Relaxed surfaces of Ta3W (Fm-3m)

Miller indices refer to the conventional cell with roughly a = 6.6 Å. A slab's termination, or an adsorbate's site, needn't be the most stable one. Unless it was free, the lattice is the bulk crystal's, which may come from another functional.

A (110) slab (21 Ta and 7 W atoms), relaxed in r2SCAN:
28
Lattice="4.6148 0 0 0 6.5263 0 0 0 28.7443" pbc="T T F"
Ta 0 0 7.462
Ta 2.307 1.65 7.528
Ta 2.307 4.876 7.528
W 0 3.263 7.616
W 2.307 0 9.74
Ta 0 1.622 9.76
Ta 2.307 3.263 9.768
Ta 0 4.904 9.76
Ta 0 0 12.066
Ta 2.307 1.628 12.064
W 0 3.263 12.069
Ta 2.307 4.898 12.064
W 2.307 0 14.372
Ta 0 1.635 14.372
Ta 2.307 3.263 14.372
Ta 0 4.892 14.372
Ta 0 0 16.679
Ta 2.307 1.628 16.68
W 0 3.263 16.676
Ta 2.307 4.898 16.68
W 2.307 0 19.004
Ta 0 1.622 18.985
Ta 2.307 3.263 18.977
Ta 0 4.904 18.985
W 0 3.263 21.129
Ta 2.307 1.65 21.216
Ta 2.307 4.876 21.216
Ta 0 0 21.283

A (111) slab (24 Ta and 8 W atoms), relaxed in r2SCAN:
32
Lattice="4.6148 0 0 0 7.993 0 0 0 29.9718" pbc="T T F"
Ta 0 0.07 7.787
Ta 0 2.752 8.535
Ta 2.307 6.601 8.532
W 2.307 1.269 9.33
W 0 5.433 9.397
Ta 2.307 3.967 10.152
Ta 0 0.041 10.376
Ta 0 2.691 11.191
Ta 2.307 6.655 11.26
Ta 2.307 1.369 12.158
Ta 0 5.312 12.171
W 0 0.007 13.105
W 2.307 4.006 13.087
Ta 0 2.673 14.036
Ta 2.307 6.658 14.059
Ta 2.307 1.337 14.983
Ta 0 5.324 14.989
Ta 0 0.003 15.913
Ta 2.307 3.988 15.936
W 0 2.655 16.885
W 2.307 6.654 16.867
Ta 2.307 1.349 17.8
Ta 0 5.292 17.814
Ta 0 0.006 18.711
Ta 2.307 3.97 18.781
Ta 2.307 6.62 19.596
Ta 0 2.694 19.82
W 2.307 1.228 20.575
W 0 5.392 20.642
Ta 0 0.06 21.44
Ta 2.307 3.909 21.436
Ta 2.307 6.591 22.184

A (331) slab (42 Ta and 14 W atoms), relaxed in r2SCAN:
56
Lattice="4.6148 0 0 0 20.1153 0 0 0 25.3806" pbc="T T F"
Ta 0 20.017 7.748
Ta 2.307 18.389 7.947
Ta 0 8.381 8.102
W 2.307 6.815 8.38
W 0 16.971 8.389
Ta 0 5.341 8.632
Ta 2.307 15.327 8.674
Ta 2.307 3.668 8.897
Ta 0 13.761 8.942
Ta 2.307 12.174 9.348
Ta 0 2.173 9.36
W 2.307 0.535 9.589
W 0 10.629 9.753
Ta 2.307 9.037 10.007
Ta 0 19.047 10.161
Ta 0 7.418 10.515
Ta 2.307 17.458 10.488
Ta 2.307 5.811 10.823
Ta 0 15.846 10.857
W 0 4.236 11.184
W 2.307 14.257 11.195
Ta 2.307 2.649 11.552
Ta 0 12.69 11.569
Ta 0 1.082 11.919
Ta 2.307 11.105 11.947
Ta 0 9.534 12.319
Ta 2.307 19.617 12.325
W 2.307 7.94 12.69
W 0 17.998 12.69
Ta 0 6.346 13.062
Ta 2.307 16.379 13.056
Ta 2.307 4.775 13.434
Ta 0 14.798 13.462
Ta 0 3.19 13.812
Ta 2.307 13.232 13.829
W 2.307 1.623 14.185
W 0 11.644 14.196
Ta 0 0.035 14.524
Ta 2.307 10.069 14.558
Ta 0 8.462 14.866
Ta 2.307 18.538 14.892
Ta 0 16.949 15.219
Ta 2.307 6.844 15.373
W 0 5.252 15.628
W 2.307 15.346 15.792
Ta 2.307 3.707 16.032
Ta 0 13.707 16.02
Ta 0 2.119 16.439
Ta 2.307 12.212 16.484
Ta 2.307 0.553 16.707
Ta 0 10.539 16.749
W 2.307 9.065 17
W 0 19.025 16.992
Ta 0 7.499 17.278
Ta 2.307 17.606 17.433
Ta 0 15.979 17.633

A (210) slab (48 Ta and 16 W atoms), relaxed in r2SCAN:
64
Lattice="6.5263 0 0 0 14.5932 0 0 0 26.5745" pbc="T T F"
Ta 0 0.038 7.653
W 3.263 14.48 7.825
Ta 1.621 12.447 8.266
Ta 4.905 12.447 8.266
Ta 1.647 5.121 8.376
Ta 4.879 5.121 8.376
Ta 3.263 2.954 8.824
Ta 0 10.264 8.875
W 0 3.047 8.977
W 3.263 10.301 9.005
Ta 1.66 8.15 9.603
Ta 4.867 8.15 9.603
Ta 1.614 0.767 9.672
Ta 4.912 0.767 9.672
W 3.263 5.849 10.33
Ta 0 5.897 10.336
W 0 13.146 10.401
Ta 3.263 13.152 10.426
Ta 1.629 3.687 11.081
Ta 4.897 3.687 11.081
Ta 1.625 10.943 11.122
Ta 4.902 10.943 11.122
W 0 8.79 11.791
Ta 3.263 8.773 11.804
Ta 0 1.493 11.865
W 3.263 1.483 11.853
Ta 1.635 6.596 12.556
Ta 4.892 6.596 12.556
Ta 1.62 13.862 12.586
Ta 4.906 13.862 12.586
W 0 4.388 13.282
Ta 3.263 4.393 13.273
Ta 0 11.66 13.301
W 3.263 11.664 13.293
Ta 1.643 2.191 13.989
Ta 4.883 2.191 13.989
Ta 1.628 9.457 14.019
Ta 4.898 9.457 14.019
W 0 14.569 14.721
Ta 3.263 14.56 14.71
Ta 0 7.279 14.771
W 3.263 7.262 14.783
Ta 1.638 5.109 15.453
Ta 4.888 5.109 15.453
Ta 1.634 12.366 15.493
Ta 4.893 12.366 15.493
Ta 0 2.901 16.149
W 3.263 2.906 16.173
W 0 10.203 16.245
Ta 3.263 10.155 16.238
Ta 1.649 0.693 16.903
Ta 4.878 0.693 16.903
Ta 1.603 7.903 16.972
Ta 4.923 7.903 16.972
W 0 5.751 17.57
W 3.263 13.006 17.598
Ta 3.263 5.788 17.699
Ta 0 13.098 17.75
Ta 1.616 10.932 18.198
Ta 4.911 10.932 18.198
Ta 1.642 3.606 18.308
Ta 4.884 3.606 18.308
W 0 1.573 18.75
Ta 3.263 1.421 18.921
